Relaxed surfaces of RbSi14Ni14Cl14Y21 (P-6)

Miller indices refer to the conventional cell with roughly a = 10.5 Å, c = 15.6 Å. A slab's termination, or an adsorbate's site, needn't be the most stable one. Unless it was free, the lattice is the bulk crystal's, which may come from another functional.

A (10-10) slab (28 Cl, 28 Ni, 2 Rb, 28 Si and 42 Y atoms), relaxed in r2SCAN+rVV10 with the first 69 atoms held:
128
Lattice="10.462 0 0 0 15.6607 0 0 0 34.0123" pbc="T T F"
Y 0.729 3.993 12.256
Y 0.745 7.83 12.251
Y 0.729 11.668 12.256
Si 8.965 5.802 12.69
Si 8.965 9.858 12.69
Cl 6.718 2.293 13.108
Ni 6.724 5.893 13.119
Ni 6.724 9.768 13.119
Cl 6.718 13.368 13.108
Y 4.486 7.83 13.546
Y 4.48 4.021 13.561
Y 4.48 11.639 13.561
Si 2.238 5.802 13.973
Si 2.238 9.858 13.973
Cl 0 2.314 14.41
Ni 0 5.906 14.41
Ni 0 9.755 14.41
Cl 0 13.347 14.41
Y 8.22 7.83 14.844
Y 8.232 3.993 14.855
Y 8.232 11.668 14.855
Si 5.984 5.797 15.279
Si 5.984 9.863 15.279
Cl 3.74 2.31 15.686
Ni 3.738 5.903 15.7
Ni 3.738 9.757 15.7
Cl 3.74 13.35 15.686
Y 1.5 3.993 16.118
Y 1.497 7.83 16.134
Y 1.5 11.668 16.118
Si 9.721 5.802 16.566
Si 9.721 9.858 16.566
Cl 7.487 2.31 17.01
Ni 7.476 5.903 17.002
Ni 7.476 9.757 17.002
Cl 7.487 13.35 17.01
Y 5.231 3.976 17.43
Y 5.231 7.83 17.43
Y 5.231 11.684 17.43
Si 2.992 5.797 17.853
Si 2.992 9.863 17.853
Cl 0.745 2.293 18.303
Ni 0.751 5.893 18.292
Ni 0.751 9.768 18.292
Cl 0.745 13.368 18.303
Y 8.957 4.021 18.714
Y 8.966 7.83 18.727
Y 8.957 11.639 18.714
Si 6.717 5.797 19.157
Si 6.717 9.863 19.157
Cl 4.466 2.31 19.593
Ni 4.479 5.903 19.588
Ni 4.479 9.757 19.588
Cl 4.466 13.35 19.593
Y 2.256 4.021 20.015
Y 2.24 7.83 20.016
Y 2.256 11.639 20.015
Rb 0 0 20.45
Si 0 5.803 20.45
Si 0 9.857 20.45
Cl 8.23 2.293 20.879
Ni 8.217 5.893 20.879
Ni 8.217 9.768 20.879
Cl 8.23 13.368 20.879
Y 5.96 3.993 21.316
Y 5.976 7.83 21.312
Y 5.96 11.668 21.316
Si 3.734 5.802 21.75
Si 3.734 9.858 21.75
Cl 2.225 2.735 7.854
Cl 2.225 12.925 7.854
Y 0.004 4.034 8.608
Y 10.239 7.83 8.635
Y 0.004 11.627 8.608
Si 8.217 5.722 8.698
Si 8.217 9.938 8.698
Ni 6.048 5.988 9.338
Ni 6.048 9.673 9.338
Cl 5.812 2.3 9.47
Cl 5.812 13.361 9.47
Y 3.762 4.079 9.66
Y 3.762 11.582 9.66
Y 3.758 7.83 9.831
Si 1.498 5.848 10.091
Si 1.498 9.812 10.091
Cl 9.707 2.271 10.503
Ni 9.679 5.893 10.515
Ni 9.679 9.767 10.515
Cl 9.707 13.39 10.503
Y 7.424 3.991 10.901
Y 7.44 7.83 10.924
Y 7.424 11.67 10.901
Si 5.218 5.807 11.42
Si 5.218 9.854 11.42
Rb 5.121 0 11.541
Cl 2.963 2.354 11.778
Ni 2.987 5.926 11.814
Ni 2.987 9.735 11.814
Cl 2.963 13.307 11.778
Cl 1.483 2.318 22.233
Cl 1.483 13.343 22.233
Ni 1.461 5.896 22.263
Ni 1.461 9.765 22.263
Y 9.714 7.83 22.575
Y 9.703 4.036 22.663
Y 9.703 11.624 22.663
Si 7.448 5.85 22.984
Si 7.448 9.811 22.984
Cl 5.194 2.36 23.542
Ni 5.232 5.933 23.517
Ni 5.232 9.727 23.517
Cl 5.194 13.301 23.542
Y 3.016 4.113 23.917
Y 3.016 11.547 23.917
Y 3.028 7.83 24.01
Si 0.737 5.91 24.427
Si 0.737 9.751 24.427
Cl 8.723 2.343 24.566
Ni 8.967 6.087 24.637
Ni 8.967 9.574 24.637
Cl 8.723 13.318 24.566
Y 6.771 4.107 25.027
Y 6.771 11.553 25.027
Y 6.689 7.83 25.134
Si 4.558 5.826 25.707
Si 4.558 9.834 25.707
Ni 2.352 5.707 25.921
Ni 2.352 9.953 25.921

A (21-30) slab (56 Cl, 56 Ni, 4 Rb, 56 Si and 84 Y atoms), relaxed in r2SCAN+rVV10 with the first 123 atoms held:
256
Lattice="15.6607 0 0 0 27.6798 0 0 0 31.0573" pbc="T T F"
Cl 2.314 1.977 12.344
Ni 5.906 1.977 12.344
Ni 9.755 1.977 12.344
Cl 13.347 1.977 12.344
Si 5.797 14.679 12.508
Si 9.863 14.679 12.508
Y 3.993 27.404 12.653
Y 7.83 27.397 12.668
Y 11.668 27.404 12.653
Cl 2.31 12.409 12.833
Ni 5.903 12.423 12.834
Ni 9.757 12.423 12.834
Cl 13.35 12.409 12.833
Si 5.797 25.141 12.988
Si 9.863 25.141 12.988
Y 4.021 10.183 13.158
Y 7.83 10.167 13.162
Y 11.639 10.183 13.158
Cl 2.31 22.887 13.338
Ni 5.903 22.881 13.326
Ni 9.757 22.881 13.326
Cl 13.35 22.887 13.338
Rb 0 7.909 13.485
Si 5.803 7.909 13.485
Si 9.857 7.909 13.485
Y 7.83 20.621 13.649
Y 3.993 20.63 13.663
Y 11.668 20.63 13.663
Ni 5.893 5.647 13.815
Ni 9.768 5.647 13.815
Cl 2.293 5.659 13.811
Cl 13.368 5.659 13.811
Si 5.802 18.366 13.974
Si 9.858 18.366 13.974
Y 3.993 3.371 14.14
Y 7.83 3.388 14.139
Y 11.668 3.371 14.14
Cl 2.31 16.109 14.285
Ni 5.903 16.101 14.296
Ni 9.757 16.101 14.296
Cl 13.35 16.109 14.285
Si 5.802 1.126 14.459
Si 9.858 1.126 14.459
Y 3.976 13.84 14.627
Y 7.83 13.84 14.627
Y 11.684 13.84 14.627
Cl 2.293 26.545 14.799
Ni 5.893 26.548 14.787
Ni 9.768 26.548 14.787
Cl 13.368 26.545 14.799
Si 5.797 11.586 14.96
Si 9.863 11.586 14.96
Y 4.021 24.282 15.104
Y 7.83 24.293 15.116
Y 11.639 24.282 15.104
Cl 2.293 9.315 15.271
Ni 5.893 9.325 15.279
Ni 9.768 9.325 15.279
Cl 13.368 9.315 15.271
Si 5.802 22.028 15.448
Si 9.858 22.028 15.448
Y 4.021 7.055 15.618
Y 7.83 7.059 15.603
Y 11.639 7.055 15.618
Cl 2.314 19.771 15.768
Ni 5.906 19.771 15.768
Ni 9.755 19.771 15.768
Cl 13.347 19.771 15.768
Si 5.797 4.793 15.933
Si 9.863 4.793 15.933
Y 3.993 17.519 16.078
Y 7.83 17.511 16.092
Y 11.668 17.519 16.078
Cl 2.31 2.524 16.257
Ni 5.903 2.537 16.258
Ni 9.757 2.537 16.258
Cl 13.35 2.524 16.257
Si 5.797 15.255 16.412
Si 9.863 15.255 16.412
Y 4.021 0.297 16.583
Y 7.83 0.282 16.586
Y 11.639 0.297 16.583
Cl 2.31 13.002 16.763
Ni 5.903 12.995 16.75
Ni 9.757 12.995 16.75
Cl 13.35 13.002 16.763
Rb 0 25.703 16.91
Si 5.803 25.703 16.91
Si 9.857 25.703 16.91
Y 3.993 10.744 17.087
Y 7.83 10.735 17.073
Y 11.668 10.744 17.087
Ni 5.893 23.441 17.239
Ni 9.768 23.441 17.239
Cl 2.293 23.453 17.235
Cl 13.368 23.453 17.235
Si 5.802 8.48 17.398
Si 9.858 8.48 17.398
Y 3.993 21.165 17.565
Y 7.83 21.182 17.564
Y 11.668 21.165 17.565
Cl 2.31 6.223 17.709
Ni 5.903 6.215 17.721
Ni 9.757 6.215 17.721
Cl 13.35 6.223 17.709
Si 5.802 18.92 17.883
Si 9.858 18.92 17.883
Y 3.976 3.954 18.051
Y 7.83 3.954 18.051
Y 11.684 3.954 18.051
Cl 2.293 16.66 18.223
Ni 5.893 16.662 18.211
Ni 9.768 16.662 18.211
Cl 13.368 16.66 18.223
Si 5.797 1.7 18.384
Si 9.863 1.7 18.384
Y 4.021 14.397 18.528
Y 7.83 14.407 18.54
Y 11.639 14.397 18.528
Cl 2.293 27.109 18.695
Ni 5.893 27.119 18.703
Ni 9.768 27.119 18.703
Cl 13.368 27.109 18.695
Cl 2.54 18.545 8.023
Cl 13.121 18.545 8.023
Si 5.706 14.091 8.489
Si 9.954 14.091 8.489
Y 7.83 16.11 8.533
Y 4.06 16.329 8.511
Y 11.6 16.329 8.511
Ni 6.025 11.911 9.05
Ni 9.636 11.911 9.05
Cl 2.301 11.604 9.204
Cl 13.359 11.604 9.204
Y 7.83 9.581 9.272
Y 4.156 9.69 9.336
Y 11.505 9.69 9.336
Cl 2.616 22.252 9.427
Cl 13.045 22.252 9.427
Si 5.848 7.373 9.456
Si 9.813 7.373 9.456
Rb 0 17.929 9.947
Y 4 20.008 9.889
Y 11.66 20.008 9.889
Ni 6.017 5.176 10.028
Ni 9.644 5.176 10.028
Si 5.835 17.782 10.057
Si 9.826 17.782 10.057
Y 7.83 19.935 10.064
Cl 2.33 4.894 10.163
Cl 13.331 4.894 10.163
Y 7.83 2.831 10.264
Y 4.101 2.901 10.378
Y 11.559 2.901 10.378
Cl 2.243 15.541 10.373
Ni 5.884 15.479 10.376
Ni 9.776 15.479 10.376
Cl 13.418 15.541 10.373
Si 5.851 0.628 10.489
Si 9.81 0.628 10.489
Y 3.964 13.192 10.664
Y 7.83 13.24 10.689
Y 11.697 13.192 10.664
Ni 5.987 26.101 10.984
Ni 9.674 26.101 10.984
Si 5.859 10.987 11.091
Si 9.802 10.987 11.091
Y 3.952 23.755 11.246
Y 11.708 23.755 11.246
Cl 2.323 25.859 11.186
Cl 13.338 25.859 11.186
Cl 2.34 8.714 11.338
Ni 5.888 8.717 11.331
Ni 9.773 8.717 11.331
Cl 13.321 8.714 11.338
Y 7.83 23.749 11.364
Si 5.801 21.503 11.504
Si 9.86 21.503 11.504
Y 4.02 6.46 11.605
Y 11.64 6.46 11.605
Y 7.83 6.52 11.664
Cl 2.28 19.192 11.85
Ni 5.909 19.216 11.846
Ni 9.752 19.216 11.846
Cl 13.381 19.192 11.85
Si 5.859 4.235 12.068
Si 9.802 4.235 12.068
Y 4.046 16.917 12.229
Y 7.83 16.914 12.204
Y 11.615 16.917 12.229
Si 5.84 12.151 18.865
Si 9.821 12.151 18.865
Y 4.002 24.846 19.115
Y 11.659 24.846 19.115
Y 7.83 24.89 19.06
Cl 2.349 9.883 19.289
Ni 5.933 9.873 19.262
Ni 9.727 9.873 19.262
Cl 13.312 9.883 19.289
Si 5.858 22.571 19.309
Si 9.803 22.571 19.309
Y 4.082 7.655 19.482
Y 11.579 7.655 19.482
Y 7.83 7.626 19.56
Cl 2.355 20.312 19.748
Ni 5.895 20.32 19.718
Ni 9.765 20.32 19.718
Cl 13.305 20.312 19.748
Si 5.864 5.367 19.854
Si 9.797 5.367 19.854
Cl 2.351 2.882 19.981
Cl 13.309 2.882 19.981
Y 7.83 18.124 20.034
Ni 6.093 3.14 20.056
Ni 9.568 3.14 20.056
Y 4.026 18.09 20.09
Y 11.635 18.09 20.09
Rb 0 15.711 20.216
Si 5.864 15.811 20.281
Si 9.796 15.811 20.281
Y 4.081 0.898 20.368
Y 11.58 0.898 20.368
Y 7.83 0.772 20.452
Ni 5.929 13.564 20.705
Ni 9.731 13.564 20.705
Cl 2.363 13.546 20.758
Cl 13.298 13.546 20.758
Cl 2.318 23.736 20.937
Cl 13.343 23.736 20.937
Si 5.777 26.347 20.893
Si 9.883 26.347 20.893
Y 4.133 11.327 20.978
Y 11.528 11.327 20.978
Ni 6.006 24.077 20.979
Ni 9.654 24.077 20.979
Y 7.83 11.315 21.096
Y 4.124 21.796 21.336
Y 11.537 21.796 21.336
Si 5.886 9.031 21.373
Si 9.774 9.031 21.373
Y 7.83 21.731 21.437
Ni 5.678 6.846 21.476
Ni 9.983 6.846 21.476
Si 5.828 19.565 21.905
Si 9.832 19.565 21.905
Cl 2.33 16.982 22.002
Cl 13.331 16.982 22.002
Ni 6.017 17.296 21.982
Ni 9.643 17.296 21.982
Y 4.205 15.051 22.343
Y 11.456 15.051 22.343
Y 7.83 14.995 22.404
Si 5.861 12.791 22.871
Si 9.8 12.791 22.871
Ni 5.719 10.573 22.954
Ni 9.942 10.573 22.954

A (20-21) slab (42 Cl, 42 Ni, 3 Rb, 42 Si and 63 Y atoms), relaxed in r2SCAN+rVV10 with the first 94 atoms held:
192
Lattice="10.462 0 0 5.231 32.6054 0 0 0 31.0165" pbc="T T F"
Cl 12.718 15.701 12.302
Y 7.471 5.125 12.372
Ni 9.71 7.095 12.495
Y 0.729 1.077 12.554
Ni 2.986 3.024 12.661
Si 11.215 23.438 12.738
Si 4.49 19.179 12.845
Y 13.463 25.289 12.831
Cl 5.231 27.026 12.87
Cl 11.949 31.813 12.9
Y 6.728 21.247 12.994
Ni 8.969 23.219 13.112
Y 10.462 17.185 13.168
Ni 12.707 19.155 13.292
Si 5.231 6.951 13.351
Y 7.487 8.784 13.428
Si 8.965 2.695 13.474
Cl 9.697 10.545 13.499
Cl 5.976 15.326 13.538
Y 11.207 4.765 13.616
Ni 2.986 6.746 13.738
Y 4.48 0.742 13.815
Ni 6.724 2.663 13.911
Si 4.49 23.076 13.972
Y 6.731 24.938 14.045
Si 8.223 18.817 14.08
Cl 8.971 26.674 14.097
Y 10.462 20.887 14.239
Cl 5.231 31.471 14.156
Y 3.726 16.872 14.414
Ni 12.707 22.857 14.363
Ni 5.982 18.787 14.528
Si 8.965 6.591 14.601
Si 2.238 2.338 14.706
Y 11.191 8.45 14.687
Cl 2.999 10.204 14.739
Cl 9.697 14.984 14.783
Y 4.486 4.405 14.86
Ni 6.724 6.385 14.988
Rb 5.231 12.526 14.964
Y 8.232 0.355 15.05
Ni 10.462 2.316 15.154
Si 8.223 22.723 15.21
Si 11.948 18.454 15.333
Y 10.462 24.589 15.309
Cl 12.718 26.306 15.369
Cl 8.971 31.113 15.381
Y 3.735 20.527 15.484
Ni 5.982 22.509 15.605
Y 7.487 16.51 15.663
Si 2.238 6.235 15.833
Ni 9.71 18.437 15.776
Y 4.48 8.06 15.932
Si 5.984 1.97 15.96
Cl 6.718 9.846 15.978
Cl 2.999 14.61 16.013
Y 8.22 4.045 16.106
Ni 10.462 6.014 16.224
Y 1.5 0.004 16.264
Ni 3.738 1.956 16.393
Si 11.948 22.36 16.463
Y 14.188 24.189 16.531
Si 5.231 18.101 16.577
Cl 5.976 25.964 16.616
Y 7.471 20.169 16.723
Cl 12.718 30.745 16.654
Ni 9.71 22.139 16.847
Y 11.191 16.121 16.906
Ni 2.986 18.068 17.013
Si 5.984 5.876 17.089
Si 9.721 1.618 17.197
Y 8.232 7.728 17.183
Cl 10.462 9.464 17.222
Y 1.497 3.686 17.346
Cl 6.718 14.251 17.252
Ni 3.738 5.658 17.464
Y 10.462 32.229 17.519
Ni 7.476 1.594 17.644
Si 5.231 21.995 17.703
Si 8.965 17.739 17.826
Y 7.487 23.828 17.78
Cl 9.697 25.589 17.851
Cl 5.976 30.369 17.89
Y 11.207 19.809 17.968
Ni 13.448 21.79 18.09
Y 4.48 15.786 18.167
Si 9.721 5.514 18.324
Ni 6.724 17.706 18.263
Si 2.992 1.255 18.432
Y 1.5 7.377 18.397
Cl 3.74 9.113 18.449
Cl 10.462 13.91 18.508
Y 5.231 3.326 18.59
Ni 7.476 5.296 18.715
Cl 2.23 1.047 7.99
Y 10.475 2.129 9.057
Cl 5.796 0.125 9.464
Si 8.221 3.717 9.616
Cl 5.053 16.371 10.026
Y 3.778 1.859 10.087
Y 10.255 5.75 10.137
Si 14.185 24.11 10.203
Cl 8.197 27.405 10.182
Ni 6.053 3.783 10.307
Si 7.533 20.029 10.429
Cl 14.944 32.509 10.387
Y 5.99 25.812 10.555
Y 9.755 21.953 10.664
Ni 12.031 23.857 10.717
Si 8.239 7.741 10.808
Rb 10.288 29.883 10.788
Cl 2.215 10.916 10.869
Y 3.066 17.908 10.865
Ni 5.356 19.906 10.919
Si 1.512 3.453 10.984
Y 10.472 9.423 11.166
Y 7.424 1.445 11.255
Y 3.764 5.435 11.287
Ni 6.059 7.334 11.316
Ni 9.69 3.373 11.407
Cl 8.859 15.894 11.401
Si 7.494 23.753 11.491
Si 11.232 19.565 11.584
Y 9.703 25.58 11.629
Cl 8.198 32.209 11.653
Y 6.766 17.517 11.818
Y 13.451 21.628 11.761
Ni 5.214 23.531 11.802
Cl 11.798 27.316 11.897
Ni 9 19.511 11.984
Si 1.517 7.277 12.086
Y 3.768 9.117 12.192
Si 5.22 3.05 12.257
Cl 5.876 10.799 12.437
Y 14.196 31.92 18.751
Ni 0.755 1.252 18.894
Si 8.949 21.584 18.936
Si 12.684 17.433 19.019
Y 11.172 23.459 19.016
Cl 13.442 25.216 19.064
Y 4.486 19.454 19.178
Rb 5.157 27.567 19.287
Cl 9.729 30.06 19.252
Y 8.258 15.472 19.386
Ni 6.687 21.385 19.419
Si 2.985 5.15 19.504
Cl 3.514 13.623 19.528
Si 6.726 0.918 19.636
Ni 10.468 17.358 19.552
Y 5.234 7.053 19.696
Y 8.987 3.004 19.83
Cl 7.511 8.714 19.761
Ni 11.225 4.947 19.983
Si 12.678 21.236 20.12
Y 7.484 31.566 20.128
Ni 4.48 0.963 20.193
Y 4.468 23.065 20.319
Si 5.994 17.078 20.35
Cl 6.703 24.842 20.375
Y 12.011 15.163 20.46
Cl 13.413 29.691 20.529
Ni 3.763 17.19 20.646
Y 8.257 19.036 20.565
Ni 10.46 20.997 20.607
Si 6.728 4.759 20.846
Si 10.428 0.635 20.905
Y 9.01 6.574 20.857
Ni 4.512 4.459 21.023
Cl 11.185 8.336 21.007
Y 2.256 2.593 21.077
Y 11.219 31.379 21.211
Ni 8.18 0.52 21.37
Si 5.959 20.774 21.498
Y 8.239 22.63 21.488
Cl 6.407 29.41 21.539
Si 9.786 16.611 21.598
Y 11.919 18.726 21.627
Cl 10.409 24.426 21.611
Ni 3.726 20.557 21.652
Ni 7.579 16.435 21.75
Y 2.309 6.234 21.95
Cl 4.238 8.074 22.015
Si 10.562 4.391 22.088
Y 6.085 2.199 22.188
Si 3.811 0.28 22.303
Ni 8.352 4.229 22.263
Ni 1.566 0.234 22.419
Y 14.967 31.132 22.38
Y 11.992 22.336 22.564
Cl 13.929 24.19 22.606
Si 9.791 20.493 22.745
Ni 7.583 20.559 22.983

A (11-21) slab (42 Cl, 42 Ni, 3 Rb, 42 Si and 63 Y atoms), relaxed in r2SCAN+rVV10 with the first 114 atoms held:
192
Lattice="18.1207 0 0 9.0603 16.5112 0 0 0 33.3288" pbc="T T F"
Ni 9.922 6.178 12.418
Y 12.08 4.112 12.521
Si 3.884 6.271 12.461
Si 14.231 1.946 12.591
Ni 2.158 2.037 12.619
Y 13.392 16.509 12.728
Cl 13.824 9.82 12.855
Cl 21.56 14.673 12.912
Y 15.949 7.963 13.015
Ni 6.04 5.938 13.131
Y 8.199 3.876 13.228
Si 18.121 6.035 13.163
Si 10.353 1.713 13.286
Ni 16.391 1.802 13.323
Cl 9.917 9.59 13.544
Y 9.496 16.296 13.454
Cl 17.692 14.421 13.611
Y 12.08 7.768 13.742
Ni 20.279 5.712 13.847
Y 4.316 3.638 13.94
Si 14.231 5.802 13.879
Si 6.477 1.48 14.001
Ni 12.508 1.574 14.039
Y 23.716 16.033 14.152
Cl 6.04 9.345 14.268
Cl 13.824 14.203 14.319
Y 8.194 7.521 14.428
Y 18.554 3.403 14.646
Ni 16.391 5.477 14.551
Si 10.353 5.57 14.574
Si 2.597 1.236 14.715
Ni 8.632 1.329 14.74
Y 19.857 15.831 14.848
Cl 20.268 9.129 14.981
Rb 18.121 11.539 15.001
Cl 9.917 13.973 15.008
Y 4.332 7.277 15.159
Ni 12.508 5.229 15.26
Si 6.477 5.327 15.286
Si 16.82 1.006 15.42
Y 14.667 3.165 15.356
Ni 4.75 1.101 15.456
Y 15.949 15.592 15.563
Cl 16.402 8.893 15.686
Cl 24.161 13.734 15.735
Y 18.556 7.01 15.867
Ni 8.632 5.004 15.967
Si 20.718 5.093 16.003
Si 12.944 0.766 16.137
Y 10.784 2.929 16.064
Ni 0.862 0.866 16.159
Y 12.08 15.311 16.261
Cl 12.5 8.633 16.409
Cl 20.268 13.478 16.434
Y 14.655 6.801 16.583
Ni 4.75 4.756 16.677
Si 16.82 4.853 16.705
Si 9.06 0.533 16.84
Y 6.903 2.691 16.776
Ni 15.101 0.63 16.872
Y 26.314 15.096 16.958
Cl 8.632 8.415 17.119
Cl 16.402 13.243 17.139
Y 10.796 6.545 17.261
Ni 18.983 4.521 17.38
Si 12.944 4.614 17.422
Y 3.02 2.455 17.482
Si 5.171 0.288 17.552
Ni 11.218 0.38 17.581
Y 22.452 14.851 17.69
Cl 4.764 8.163 17.817
Cl 12.5 13.016 17.873
Y 6.889 6.306 17.977
Ni 15.101 4.281 18.092
Si 9.06 4.378 18.124
Si 1.293 0.056 18.248
Y 17.259 2.219 18.189
Ni 7.331 0.144 18.285
Y 18.556 14.639 18.415
Cl 18.977 7.933 18.506
Cl 8.632 12.764 18.572
Y 21.141 6.111 18.703
Si 5.171 4.145 18.84
Ni 11.218 4.055 18.808
Y 13.376 1.981 18.902
Si 24.597 16.334 18.962
Ni 12.508 16.428 19.001
Y 14.655 14.376 19.113
Cl 15.101 7.688 19.23
Cl 22.885 12.546 19.281
Y 17.254 5.864 19.39
Ni 7.331 3.82 19.513
Si 19.413 3.913 19.536
Y 9.494 1.745 19.607
Si 20.718 16.09 19.676
Ni 26.752 16.183 19.701
Y 10.796 14.173 19.81
Cl 11.208 7.471 19.943
Rb 9.06 9.882 19.963
Cl 18.977 12.316 19.97
Y 13.392 5.62 20.121
Ni 3.448 3.572 20.222
Si 15.537 3.67 20.247
Y 5.606 1.508 20.317
Si 16.82 15.86 20.382
Ni 22.871 15.955 20.417
Y 25.01 13.934 20.525
Cl 7.342 7.236 20.647
Cl 15.101 12.077 20.696
Y 9.496 5.353 20.829
Ni 17.692 3.347 20.929
Y 1.723 1.272 21.025
Si 11.657 3.436 20.964
Si 12.944 15.62 21.099
Cl 3.457 0.101 8.046
Cl 26.797 16.068 8.908
Y 5.549 1.128 9.405
Cl 22.894 16.161 9.456
Si 19.417 6.877 9.649
Cl 11.249 10.425 9.86
Y 1.754 0.842 10.026
Rb 9.087 12.971 10.061
Ni 21.49 6.696 10.342
Si 7.719 2.657 10.352
Si 15.569 6.846 10.38
Y 13.312 8.695 10.42
Cl 19.096 15.498 10.356
Cl 7.407 10.241 10.539
Y 5.66 4.79 10.594
Y 15.971 0.615 10.737
Cl 15.091 15.353 10.741
Ni 17.694 6.572 10.932
Y 9.533 8.572 11.034
Si 11.631 6.681 11.071
Si 3.867 2.403 11.176
Y 12.062 0.428 11.346
Ni 9.784 2.562 11.297
Y 19.868 4.54 11.27
Cl 11.214 15.073 11.48
Ni 13.806 6.361 11.674
Y 5.62 8.473 11.689
Cl 21.664 10.175 11.713
Si 18.109 2.154 11.838
Si 7.753 6.549 11.768
Y 8.26 0.237 11.934
Ni 6.052 2.291 11.895
Y 16.003 4.357 11.927
Y 19.823 8.27 12.231
Cl 25.471 14.848 12.186
Cl 17.7 9.972 12.354
Y 21.135 13.732 21.176
Ni 18.995 15.746 21.188
Cl 21.561 6.956 21.408
Cl 11.191 11.858 21.535
Si 7.795 3.154 21.604
Y 5.607 5.144 21.57
Y 15.946 1.045 21.733
Ni 13.8 3.08 21.679
Si 9.07 15.423 21.739
Y 17.233 13.514 21.887
Ni 15.108 15.541 21.933
Y 19.839 4.871 22.149
Cl 17.688 6.696 22.14
Cl 7.533 11.687 22.067
Ni 9.935 2.8 22.42
Si 3.913 2.919 22.437
Y 12.049 0.768 22.492
Si 23.292 15.212 22.541
Ni 11.202 15.301 22.596
Y 13.345 13.335 22.669
Ni 6.077 2.506 22.91
Y 15.922 4.607 22.886
Cl 13.761 6.418 22.873
Y 8.246 0.484 23.089
Si 18.104 2.713 23.09
Si 19.431 14.895 23.237
Ni 25.461 15.154 23.162
Y 9.411 13.199 23.309
Ni 2.106 2.337 23.605
Y 12.047 4.251 23.556
Cl 9.973 6.131 23.584
Ni 21.548 14.551 23.691
Y 4.292 0.256 23.797
Si 14.191 2.384 23.827
Cl 6.398 6.104 24.002
Si 15.539 14.754 24.008
Y 8.099 4.085 24.112
Ni 16.335 2.169 24.291
Y 0.399 0.102 24.357
Ni 17.66 14.372 24.424
Si 11.533 14.54 24.735
Ni 13.703 14.29 25.151
